Relaxed structures from a DFT study of the Li vacancy on Al/Li-terminated L12 Al3Li(110)

They can include metastable forms and reference structures, such as a clean host or a free molecule. Learned potentials proposed many of the starting structures, and made any amorphous part.

A slab (Al60Li23), relaxed in r2SCAN with the first 36 atoms held:
83
Lattice="12.0029 0 0 0 11.3165 0 0 0 23" pbc="T T F"
Al 0 0 6.5
Al 4.001 0 6.5
Al 8.002 0 6.5
Li 0 2.829 6.5
Li 4.001 2.829 6.5
Li 8.002 2.829 6.5
Al 0 5.658 6.5
Al 4.001 5.658 6.5
Al 8.002 5.658 6.5
Li 0 8.487 6.5
Li 4.001 8.487 6.5
Li 8.002 8.487 6.5
Al 2.001 1.415 7.915
Al 6.002 1.415 7.915
Al 10.002 1.415 7.915
Al 2.001 4.244 7.915
Al 6.002 4.244 7.915
Al 10.002 4.244 7.915
Al 2.001 7.073 7.915
Al 6.002 7.073 7.915
Al 10.002 7.073 7.915
Al 2.001 9.902 7.915
Al 6.002 9.902 7.915
Al 10.002 9.902 7.915
Li 0 0 9.329
Li 4.001 0 9.329
Li 8.002 0 9.329
Al 0 2.829 9.329
Al 4.001 2.829 9.329
Al 8.002 2.829 9.329
Li 0 5.658 9.329
Li 4.001 5.658 9.329
Li 8.002 5.658 9.329
Al 0 8.487 9.329
Al 4.001 8.487 9.329
Al 8.002 8.487 9.329
Al 1.997 1.433 10.737
Al 6.001 1.436 10.74
Al 10.006 1.434 10.738
Al 1.997 4.225 10.738
Al 6.002 4.223 10.74
Al 10.006 4.225 10.738
Al 2.004 7.093 10.729
Al 6.002 7.087 10.739
Al 9.999 7.093 10.729
Al 2.004 9.882 10.729
Al 6.001 9.887 10.739
Al 9.998 9.882 10.729
Al 0 0 12.118
Al 3.994 0.001 12.121
Al 8.008 0.002 12.12
Li 3.993 2.829 12.14
Li 8.01 2.829 12.142
Al 0 5.658 12.118
Al 3.994 5.657 12.12
Al 8.009 5.657 12.12
Li 0 8.487 12.137
Li 3.999 8.487 12.121
Li 8.004 8.487 12.121
Li 0 2.829 12.152
Al 1.989 1.429 13.604
Al 6.001 1.426 13.597
Al 10.014 1.43 13.604
Al 1.99 4.228 13.605
Al 6.001 4.232 13.596
Al 10.013 4.229 13.605
Al 2.003 7.081 13.578
Al 6.001 7.08 13.585
Al 10 7.081 13.577
Al 2.002 9.893 13.578
Al 6.001 9.894 13.585
Al 9.999 9.893 13.577
Al 0 0.005 14.857
Al 3.996 0.002 14.865
Al 8.005 0.003 14.864
Al 0 5.652 14.857
Al 3.997 5.656 14.865
Al 8.005 5.656 14.864
Li 0 8.487 15.24
Li 3.999 8.487 15.234
Li 8.002 8.488 15.234
Li 3.971 2.829 15.266
Li 8.031 2.829 15.267

A slab (Al60Li23), relaxed in r2SCAN with the first 36 atoms held:
83
Lattice="12.0029 0 0 0 11.3165 0 0 0 23" pbc="T T F"
Al 0 0 6.5
Al 4.001 0 6.5
Al 8.002 0 6.5
Li 0 2.829 6.5
Li 4.001 2.829 6.5
Li 8.002 2.829 6.5
Al 0 5.658 6.5
Al 4.001 5.658 6.5
Al 8.002 5.658 6.5
Li 0 8.487 6.5
Li 4.001 8.487 6.5
Li 8.002 8.487 6.5
Al 2.001 1.415 7.915
Al 6.002 1.415 7.915
Al 10.002 1.415 7.915
Al 2.001 4.244 7.915
Al 6.002 4.244 7.915
Al 10.002 4.244 7.915
Al 2.001 7.073 7.915
Al 6.002 7.073 7.915
Al 10.002 7.073 7.915
Al 2.001 9.902 7.915
Al 6.002 9.902 7.915
Al 10.002 9.902 7.915
Li 0 0 9.329
Li 4.001 0 9.329
Li 8.002 0 9.329
Al 0 2.829 9.329
Al 4.001 2.829 9.329
Al 8.002 2.829 9.329
Li 0 5.658 9.329
Li 4.001 5.658 9.329
Li 8.002 5.658 9.329
Al 0 8.487 9.329
Al 4.001 8.487 9.329
Al 8.002 8.487 9.329
Al 2.009 1.409 10.727
Al 5.996 1.41 10.74
Al 9.996 1.41 10.737
Al 2.017 4.229 10.733
Al 5.994 4.228 10.733
Al 9.995 4.234 10.724
Al 5.996 7.098 10.738
Al 10.006 7.085 10.743
Al 5.995 9.891 10.739
Al 2.005 7.1 10.756
Al 2.004 9.9 10.76
Al 10.004 9.892 10.754
Al 11.975 0.002 12.123
Li 4.018 2.791 12.131
Li 8.003 2.829 12.088
Li 11.99 2.826 12.053
Al 12.001 5.649 12.13
Al 4.013 5.675 12.098
Al 7.994 5.669 12.104
Li 4.008 8.522 12.147
Li 8.013 8.482 12.102
Li 11.984 8.486 12.128
Al 8.013 11.3 12.101
Al 4.016 11.302 12.384
Al 1.967 1.445 13.473
Al 6.073 1.409 13.518
Al 2.025 4.2 13.53
Al 9.963 4.197 13.543
Al 6.072 9.887 13.534
Al 9.958 1.431 13.556
Al 6.019 4.229 13.571
Al 1.963 7.048 13.61
Al 10.021 7.05 13.617
Al 6.024 7.082 13.582
Al 1.919 9.92 13.567
Al 10.015 9.915 13.629
Al 4.011 5.643 14.828
Al 0.016 0.085 14.921
Al 0.007 2.811 14.862
Al 12 5.536 14.908
Al 8.004 5.642 14.856
Al 7.978 11.309 14.879
Li 4.017 2.817 15.09
Li 3.999 8.466 15.09
Li 7.981 2.816 15.237
Li 0.005 8.483 15.237
Li 8.001 8.482 15.222

A slab (Al60Li23), relaxed in r2SCAN with the first 36 atoms held:
83
Lattice="12.0029 0 0 0 11.3165 0 0 0 23" pbc="T T F"
Al 0 0 6.5
Al 4.001 0 6.5
Al 8.002 0 6.5
Li 0 2.829 6.5
Li 4.001 2.829 6.5
Li 8.002 2.829 6.5
Al 0 5.658 6.5
Al 4.001 5.658 6.5
Al 8.002 5.658 6.5
Li 0 8.487 6.5
Li 4.001 8.487 6.5
Li 8.002 8.487 6.5
Al 2.001 1.415 7.915
Al 6.002 1.415 7.915
Al 10.002 1.415 7.915
Al 2.001 4.244 7.915
Al 6.002 4.244 7.915
Al 10.002 4.244 7.915
Al 2.001 7.073 7.915
Al 6.002 7.073 7.915
Al 10.002 7.073 7.915
Al 2.001 9.902 7.915
Al 6.002 9.902 7.915
Al 10.002 9.902 7.915
Li 0 0 9.329
Li 4.001 0 9.329
Li 8.002 0 9.329
Al 0 2.829 9.329
Al 4.001 2.829 9.329
Al 8.002 2.829 9.329
Li 0 5.658 9.329
Li 4.001 5.658 9.329
Li 8.002 5.658 9.329
Al 0 8.487 9.329
Al 4.001 8.487 9.329
Al 8.002 8.487 9.329
Al 6.002 1.415 10.746
Al 2.005 4.23 10.731
Al 6.002 4.221 10.732
Al 9.999 4.229 10.732
Al 1.999 7.094 10.737
Al 6.001 7.091 10.731
Al 10.004 7.094 10.736
Al 1.991 9.896 10.741
Al 6.001 9.901 10.747
Al 10.011 9.896 10.741
Al 1.998 1.42 10.755
Al 10.005 1.419 10.755
Li 0 2.806 12.093
Li 3.999 2.807 12.137
Li 8.004 2.806 12.139
Al 0 5.657 12.103
Al 4.009 5.659 12.096
Al 7.993 5.659 12.096
Li 0 8.499 12.141
Li 4.018 8.483 12.11
Li 7.984 8.483 12.109
Al 4.018 11.309 12.103
Al 7.985 11.309 12.103
Al 0 11.291 12.312
Al 2.029 4.21 13.532
Al 9.974 4.211 13.531
Al 2.039 9.9 13.526
Al 9.963 9.9 13.525
Al 1.964 1.425 13.624
Al 6.001 1.409 13.61
Al 10.04 1.425 13.625
Al 6.002 4.219 13.584
Al 2.005 7.053 13.585
Al 6.002 7.077 13.588
Al 9.997 7.054 13.584
Al 6.002 9.893 13.6
Al 4.007 5.644 14.844
Al 7.996 5.644 14.844
Al 3.969 0.002 14.857
Al 8.033 0.002 14.857
Al 0 5.584 14.868
Al -0.001 2.888 14.956
Li 0 8.431 15.123
Li 3.992 8.485 15.222
Li 8.01 8.485 15.222
Li 3.965 2.819 15.258
Li 8.038 2.819 15.261
